Relaxed crystal structures

RuSi2O7 (P21/m), relaxed in r2SCAN+rVV10:
{"group": "P2_1/m", "cell": {"a": 4.867, "b": 12.099, "c": 5.104, "beta": 117.07}, "sites": [["Ru", "2a", 0, 0, 0], ["Si", "4f", 0.357, 0.1253, 0.6421], ["O", "2e", 0.2409, 0.25, 0.6468], ["O", "4f", 0.1935, 0.0402, 0.7721], ["O", "4f", 0.2709, 0.6211, 0.1478], ["O", "4f", 0.2861, 0.0905, 0.3121]]}

RuSi2O7 (I4/m), relaxed in r2SCAN+rVV10:
{"group": "I4/m", "cell": {"a": 6.781, "c": 11.84}, "sites": [["Ru", "4e", 0, 0, 0.164], ["O", "4e", 0, 0, 0.3017], ["Si", "8h", 0.3091, 0.2315, 0], ["O", "8h", 0.5454, 0.2298, 0], ["O", "16i", 0.2402, 0.1074, 0.1112]]}

RuSi2O7 (P2), relaxed in r2SCAN+rVV10:
{"group": "P2", "cell": {"a": 4.98, "b": 4.879, "c": 43.183, "beta": 88.16}, "sites": [["Ru", "2e", 0.023, 0, 0.0406], ["Ru", "2e", 0.5214, 0.5017, 0.0407], ["Ru", "2e", 0.0579, -0.0004, 0.1223], ["Ru", "2e", 0.5593, 0.4952, 0.1222], ["Si", "2e", 0.3298, 0.7609, 0.1849], ["Si", "2e", 0.3231, 0.2605, 0.2271], ["Si", "2e", 0.8129, 0.2532, 0.2685], ["Si", "2e", 0.8011, 0.7531, 0.311], ["Si", "2e", 0.2894, 0.7555, 0.3526], ["Si", "2e", 0.2782, 0.2556, 0.3951], ["Si", "2e", 0.767, 0.2549, 0.4367], ["Si", "2e", 0.7557, 0.7549, 0.4792], ["O", "1a", 0, 0.87, 0], ["O", "1c", 0.5, 0.6271, 0], ["O", "2e", 0.349, 0.1715, 0.0299], ["O", "2e", 0.6914, 0.8271, 0.0515], ["O", "2e", 0.1905, 0.6708, 0.0517], ["O", "2e", 0.8485, 0.326, 0.0298], ["O", "2e", 0.0357, 0.1187, 0.0816], ["O", "2e", 0.5411, 0.3797, 0.0814], ["O", "2e", 0.2283, 0.3302, 0.133], ["O", "2e", 0.8838, 0.6705, 0.112], ["O", "2e", 0.3823, 0.827, 0.1109], ["O", "2e", 0.7288, 0.1702, 0.1334], ["O", "2e", 0.0906, 0.8703, 0.1634], ["O", "2e", 0.5739, 0.6407, 0.163], ["O", "2e", 0.4351, 0.0145, 0.2052], ["O", "2e", 0.2193, 0.5186, 0.2073], ["O", "2e", 0.5685, 0.3597, 0.248], ["O", "2e", 0.0687, 0.1501, 0.2477], ["O", "2e", 0.9114, 0.5016, 0.29], ["O", "2e", 0.7031, 0.0016, 0.2896], ["O", "2e", 0.045, 0.8581, 0.3318], ["O", "2e", 0.545, 0.6508, 0.3319], ["O", "2e", 0.3875, 0.0066, 0.3737], ["O", "2e", 0.1799, 0.5066, 0.374], ["O", "2e", 0.5227, 0.3581, 0.4159], ["O", "2e", 0.0227, 0.1512, 0.4159], ["O", "2e", 0.8651, 0.5053, 0.4579], ["O", "2e", 0.6577, 0.0053, 0.458], ["O", "1b", 0, 0.858, 0.5], ["O", "1d", 0.5, 0.6511, 0.5]]}

RuSi2O7 (P1), relaxed in r2SCAN+rVV10:
{"group": "P1", "cell": {"a": 4.854, "b": 5.161, "c": 40.829, "alpha": 87.53, "beta": 89.89, "gamma": 89.93}, "sites": [["Ru", "1a", 0, 0, 0], ["Ru", "1a", 0.0014, 0.1071, 0.9181], ["Ru", "1a", 0.0158, 0.3101, 0.0635], ["Ru", "1a", 0.0186, 0.7974, 0.8546], ["Ru", "1a", 0.5, 0.8076, 0.0635], ["Ru", "1a", 0.5029, 0.2995, 0.8546], ["Ru", "1a", 0.5164, 0.5001, 0.9999], ["Ru", "1a", 0.5178, 0.6074, 0.9181], ["Si", "1a", 0.1541, 0.3247, 0.3947], ["Si", "1a", 0.1621, 0.785, 0.5233], ["Si", "1a", 0.2691, 0.837, 0.3512], ["Si", "1a", 0.2815, 0.2716, 0.567], ["Si", "1a", 0.2961, 0.4257, 0.2146], ["Si", "1a", 0.3003, 0.9579, 0.1717], ["Si", "1a", 0.3037, 0.6786, 0.7035], ["Si", "1a", 0.3063, 0.1464, 0.7464], ["Si", "1a", 0.6552, 0.2736, 0.4382], ["Si", "1a", 0.6588, 0.7697, 0.48], ["Si", "1a", 0.7783, 0.8649, 0.3045], ["Si", "1a", 0.7881, 0.2434, 0.6137], ["Si", "1a", 0.79, 0.394, 0.26], ["Si", "1a", 0.7987, 0.7147, 0.6583], ["Si", "1a", 0.8035, 0.9879, 0.127], ["Si", "1a", 0.8091, 0.1198, 0.7911], ["O", "1a", 0.0738, 0.7925, 0.3201], ["O", "1a", 0.0871, 0.3079, 0.5985], ["O", "1a", 0.0888, 0.4568, 0.2449], ["O", "1a", 0.0941, 0.8933, 0.1422], ["O", "1a", 0.1001, 0.6563, 0.6728], ["O", "1a", 0.1009, 0.2133, 0.776], ["O", "1a", 0.1669, 0.0534, 0.959], ["O", "1a", 0.1735, 0.3173, 0.0174], ["O", "1a", 0.1753, 0.79, 0.9007], ["O", "1a", 0.1782, 0.091, 0.37], ["O", "1a", 0.1868, 0.2015, 0.1914], ["O", "1a", 0.1944, 0.6047, 0.075], ["O", "1a", 0.1945, 0.8992, 0.7274], ["O", "1a", 0.1978, 0.5026, 0.843], ["O", "1a", 0.1997, 0.0205, 0.5473], ["O", "1a", 0.2526, 0.5956, 0.3775], ["O", "1a", 0.2543, 0.5151, 0.5412], ["O", "1a", 0.2861, 0.3084, 0.3061], ["O", "1a", 0.2909, 0.7969, 0.6113], ["O", "1a", 0.3233, 0.1055, 0.0747], ["O", "1a", 0.3266, 0.0018, 0.8434], ["O", "1a", 0.3295, 0.7011, 0.1951], ["O", "1a", 0.3307, 0.3996, 0.7223], ["O", "1a", 0.3367, 0.2656, 0.4271], ["O", "1a", 0.3418, 0.8162, 0.0174], ["O", "1a", 0.3436, 0.2911, 0.9007], ["O", "1a", 0.3435, 0.8253, 0.4903], ["O", "1a", 0.3507, 0.5539, 0.959], ["O", "1a", 0.4546, 0.3744, 0.3257], ["O", "1a", 0.4667, 0.736, 0.5923], ["O", "1a", 0.5746, 0.8731, 0.3359], ["O", "1a", 0.588, 0.2395, 0.582], ["O", "1a", 0.5892, 0.3384, 0.2298], ["O", "1a", 0.5964, 0.0414, 0.1567], ["O", "1a", 0.5997, 0.7644, 0.689], ["O", "1a", 0.6042, 0.0678, 0.7612], ["O", "1a", 0.6759, 0.4932, 0.0462], ["O", "1a", 0.6784, 0.614, 0.8719], ["O", "1a", 0.68, 0.765, 0.1042], ["O", "1a", 0.6842, 0.3424, 0.8139], ["O", "1a", 0.69, 0.1987, 0.9885], ["O", "1a", 0.691, 0.9086, 0.9295], ["O", "1a", 0.6928, 0.6481, 0.2789], ["O", "1a", 0.6945, 0.4864, 0.4655], ["O", "1a", 0.7037, 0.4616, 0.6391], ["O", "1a", 0.749, 0.9917, 0.4529], ["O", "1a", 0.795, 0.1401, 0.2844], ["O", "1a", 0.7971, 0.9691, 0.634], ["O", "1a", 0.827, 0.6986, 0.9887], ["O", "1a", 0.828, 0.4087, 0.9294], ["O", "1a", 0.8368, 0.3486, 0.406], ["O", "1a", 0.8406, 0.9945, 0.0459], ["O", "1a", 0.8418, 0.2535, 0.1045], ["O", "1a", 0.8431, 0.1129, 0.8721], ["O", "1a", 0.8425, 0.7785, 0.5128], ["O", "1a", 0.8459, 0.8539, 0.8136]]}

RuSi2O7 (P-1), relaxed in r2SCAN+rVV10:
{"group": "P-1", "cell": {"a": 4.829, "b": 10.281, "c": 21.044, "alpha": 86.07, "beta": 95.2, "gamma": 89.22}, "sites": [["Ru", "2i", 0.0336, 0.9083, 0.0619], ["Ru", "2i", 0.0305, 0.4095, 0.0634], ["Ru", "2i", 0.5158, 0.1606, 0.0611], ["Ru", "2i", 0.5189, 0.6578, 0.0627], ["Si", "2i", 0.7754, 0.0219, 0.1846], ["Si", "2i", 0.8696, 0.5401, 0.1892], ["Si", "2i", 0.3191, 0.021, 0.2681], ["Si", "2i", 0.4017, 0.534, 0.2796], ["Si", "2i", 0.3419, 0.2507, 0.3456], ["Si", "2i", 0.3467, 0.7743, 0.3663], ["Si", "2i", 0.864, 0.1532, 0.4222], ["Si", "2i", 0.8636, 0.8398, 0.4384], ["O", "2i", 0.8441, 0.0745, 0.0269], ["O", "2i", 0.8444, 0.5743, 0.0266], ["O", "2i", 0.6785, 0.3252, 0.0276], ["O", "2i", 0.6819, 0.8221, 0.0282], ["O", "2i", 0.2225, 0.7552, 0.0856], ["O", "2i", 0.2195, 0.2557, 0.0861], ["O", "2i", 0.3495, 0.0064, 0.0822], ["O", "2i", 0.3496, 0.5047, 0.0852], ["O", "2i", 0.8894, 0.9122, 0.1414], ["O", "2i", 0.8884, 0.4179, 0.1441], ["O", "2i", 0.7326, 0.1586, 0.1408], ["O", "2i", 0.731, 0.6609, 0.1426], ["O", "2i", -0.009, 0.0355, 0.2465], ["O", "2i", 0.4828, 0.9777, 0.2094], ["O", "2i", 0.175, 0.5751, 0.2199], ["O", "2i", 0.6912, 0.5077, 0.2494], ["O", "2i", 0.4279, 0.1606, 0.2899], ["O", "2i", 0.3777, 0.9105, 0.3253], ["O", "2i", 0.329, 0.4017, 0.3198], ["O", "2i", 0.4191, 0.6517, 0.3267], ["O", "2i", 0.5577, 0.2199, 0.4085], ["O", "2i", 0.5555, 0.7805, 0.4306], ["O", "2i", 0.0393, 0.2092, 0.3651], ["O", "2i", 0.0345, 0.7684, 0.3874], ["O", "2i", 0.8538, -0.0039, 0.4232], ["O", "2i", 0.0002, 0.1957, 0.49], ["O", "2i", -0.1154, 0.4836, 0.416], ["O", "2i", 0.1202, 0.4863, 0.4403]]}

RuSi2O7 (P21/c), relaxed in r2SCAN+rVV10:
{"group": "P2_1/c", "cell": {"a": 11.833, "b": 5.242, "c": 9.15, "beta": 102.51}, "sites": [["Ru", "4e", 0.0529, 0.0546, 0.3036], ["Si", "4e", 0.3605, 0.0088, 0.7959], ["Si", "4e", 0.3606, 0.5094, 0.6268], ["O", "4e", 0.0465, 0.688, 0.6491], ["O", "4e", 0.0571, 0.1864, 0.6603], ["O", "4e", 0.1758, 0.0288, 0.4271], ["O", "4e", 0.3122, 0.5018, 0.4478], ["O", "4e", 0.3156, 0.2351, 0.2044], ["O", "4e", 0.3152, 0.7369, 0.1948], ["O", "4e", 0.5, 0.0089, 0.8376]]}

RuO3 (Imma), relaxed in r2SCAN+rVV10:
{"group": "Imma", "cell": {"a": 5.288, "b": 7.94, "c": 4.992}, "sites": [["Ru", "4e", 0, 0.25, 0.112], ["O", "4e", 0, 0.25, 0.7822], ["O", "8g", 0.25, 0.1027, 0.25]]}
